Relaxed structures: P4/nmm ZrS(001) on I41/a SrZnF4(001)

5 cells of ZrS(001) on 2 of SrZnF4(001), with [2-10] along [110]; the film is strained by −4.5% and −4.5% in the plane and +5.9% along its normal. The learned potential PET-MAD placed the film on the substrate, for up to three pairs of terminations. DFT then relaxed up to 6 Å on each side of the interface, with the rest of the substrate held and the rest of the film rigid, and the same atoms of each slab alone.

The interface (56 F, 30 S, 14 Sr, 14 Zn and 30 Zr atoms), relaxed in r2SCAN+rVV10:
144
Lattice="5.4266 5.4266 0 -5.4266 5.4266 0 0 0 50.4" pbc="T T F"
F -1.057 1.279 6.897
F 1.059 4.148 6.898
F -1.057 6.706 6.897
F 1.059 9.575 6.898
Zn -0.002 5.426 7.796
Zn 5.425 5.426 7.796
Sr 2.713 2.712 7.851
Sr 2.713 8.139 7.851
F -1.367 4.487 8.803
F 4.059 4.487 8.803
F -4.049 6.354 8.795
F 1.378 6.354 8.795
F -1.389 1.826 9.764
F 1.401 3.589 9.769
F -1.389 7.252 9.764
F 1.401 9.016 9.769
Zn 0 2.714 10.74
Sr -2.714 5.425 10.725
Sr 2.713 5.425 10.725
Zn 0 8.14 10.74
F 0.899 1.335 11.726
F -0.897 4.092 11.727
F 0.899 6.761 11.726
F -0.897 9.519 11.727
F -3.623 4.079 12.627
F 1.803 4.079 12.627
F -1.803 6.774 12.627
F 3.623 6.774 12.627
Sr 0 0 13.629
Zn -2.713 2.713 13.629
Zn 2.713 2.713 13.629
Sr 0 5.427 13.629
F 1.348 1.803 14.632
F -1.348 3.623 14.632
F 1.348 7.23 14.632
F -1.348 9.05 14.632
F -4.079 4.517 15.514
F 1.348 4.517 15.514
F -1.348 6.337 15.514
F 4.079 6.337 15.514
Sr 0 2.713 16.517
Zn -2.713 5.427 16.517
Zn 2.713 5.427 16.517
Sr 0 8.14 16.517
F -1.803 4.061 17.52
F 3.623 4.061 17.52
F -3.623 6.792 17.52
F 1.803 6.792 17.52
F -0.91 1.366 18.402
F 0.91 4.061 18.402
F -0.91 6.792 18.402
F 0.91 9.488 18.402
Zn 0 0 19.405
Sr -2.713 2.713 19.405
Sr 2.713 2.713 19.405
Zn 0 5.427 19.405
F -1.366 4.517 20.407
F 4.061 4.517 20.407
F -4.061 6.337 20.407
F 1.366 6.337 20.407
F 1.311 3.711 21.124
F -1.416 1.77 21.253
F -1.449 7.282 21.396
F 1.357 9.016 21.369
Zn 0.021 2.733 22.077
Sr 2.687 5.4 22.295
Sr -2.72 5.411 22.377
Zn 0.022 8.09 22.365
F 0.698 1.214 23.039
F -0.992 3.919 23.189
F 0.656 6.52 23.261
F -1.003 9.336 23.473
F 1.794 3.723 23.86
F -3.703 4.034 24.256
F 3.181 6.437 24.435
F -2.017 6.663 24.589
Zn -2.124 8.544 25.087
Sr 0.108 0.615 25.215
Sr 0.036 4.867 25.153
Zn 2.383 7.997 25.418
F -1.031 2.726 25.848
F -0.724 9.501 26.139
F 0.894 6.782 26.228
F 1.831 3.45 26.386
S -3.435 3.557 27.545
S 3.022 5.653 28.029
S 0.752 1.258 28.075
S -0.346 4.595 28.126
S -1.467 7.653 28.098
Zr 0.858 6.817 28.524
Zr -0.282 9.82 28.546
Zr 1.86 3.497 28.686
Zr -1.44 2.407 28.83
Zr -2.553 5.538 28.941
Zr 0.763 1.247 30.849
Zr -0.269 4.562 30.843
Zr 2.955 5.626 30.791
Zr -1.323 7.821 30.826
Zr 1.82 8.866 31.061
S 1.891 3.43 31.626
S -1.377 2.366 31.676
S -2.453 5.646 31.675
S 0.784 6.677 31.863
S -0.344 9.986 31.865
S 0.774 1.266 33.939
S -0.312 4.522 33.939
S 2.944 5.607 33.939
S -1.397 7.778 33.939
S 1.859 8.863 33.939
Zr -1.396 2.351 34.724
Zr 1.86 3.437 34.724
Zr -2.482 5.607 34.724
Zr 0.774 6.693 34.724
Zr -0.311 9.949 34.724
Zr 0.772 1.265 36.727
Zr -0.313 4.521 36.727
Zr 2.942 5.607 36.727
Zr -1.399 7.777 36.727
Zr 1.857 8.863 36.727
S -1.399 2.351 37.516
S 1.857 3.436 37.516
S -2.484 5.607 37.516
S 0.772 6.692 37.516
S -0.314 9.948 37.516
S 0.77 1.265 39.916
S -0.315 4.521 39.916
S 2.941 5.606 39.916
S -1.4 7.777 39.916
S 1.856 8.862 39.916
Zr -1.4 2.35 40.758
Zr 1.856 3.436 40.758
Zr -2.485 5.606 40.758
Zr 0.771 6.692 40.758
Zr -0.315 9.948 40.758
Zr 0.77 1.262 42.656
Zr -0.315 4.518 42.656
Zr 2.941 5.604 42.656
Zr -1.401 7.774 42.656
Zr 1.855 8.86 42.656
S -1.401 2.348 43.497
S 1.855 3.433 43.497
S -2.486 5.604 43.497
S 0.77 6.689 43.497
S -0.315 9.945 43.497

The strained slab of P4/nmm ZrS(001) alone (30 S and 30 Zr atoms), relaxed in r2SCAN+rVV10:
60
Lattice="5.4266 5.4266 0 -5.4266 5.4266 0 0 0 28.8" pbc="T T F"
S 0.77 1.295 6.76
S -0.315 4.551 6.76
S 2.941 5.636 6.76
S -1.401 7.807 6.76
S 1.855 8.892 6.76
Zr -1.401 2.38 7.585
Zr 1.855 3.465 7.585
Zr -2.486 5.636 7.585
Zr 0.77 6.721 7.585
Zr -0.315 9.977 7.585
Zr 0.77 1.296 9.61
Zr -0.315 4.552 9.61
Zr 2.941 5.637 9.61
Zr -1.4 7.808 9.61
Zr 1.856 8.893 9.61
S -1.4 2.381 10.362
S 1.856 3.467 10.362
S -2.486 5.637 10.362
S 0.77 6.723 10.362
S -0.315 9.979 10.362
S 0.771 1.297 12.605
S -0.315 4.553 12.605
S 2.941 5.638 12.605
S -1.4 7.809 12.605
S 1.856 8.894 12.605
Zr -1.399 2.382 13.391
Zr 1.857 3.467 13.391
Zr -2.485 5.638 13.391
Zr 0.771 6.723 13.391
Zr -0.314 9.979 13.391
Zr 0.769 1.296 15.394
Zr -0.316 4.552 15.394
Zr 2.939 5.637 15.394
Zr -1.402 7.808 15.394
Zr 1.854 8.893 15.394
S -1.402 2.382 16.182
S 1.854 3.467 16.182
S -2.487 5.638 16.182
S 0.768 6.723 16.182
S -0.317 9.979 16.182
S 0.767 1.296 18.582
S -0.318 4.552 18.582
S 2.938 5.637 18.582
S -1.403 7.808 18.582
S 1.853 8.893 18.582
Zr -1.403 2.381 19.425
Zr 1.853 3.466 19.425
Zr -2.488 5.637 19.425
Zr 0.768 6.723 19.425
Zr -0.318 9.979 19.425
Zr 0.767 1.293 21.323
Zr -0.318 4.549 21.323
Zr 2.937 5.634 21.323
Zr -1.404 7.805 21.323
Zr 1.852 8.89 21.323
S -1.404 2.378 22.163
S 1.852 3.464 22.163
S -2.489 5.634 22.163
S 0.767 6.72 22.163
S -0.318 9.976 22.163
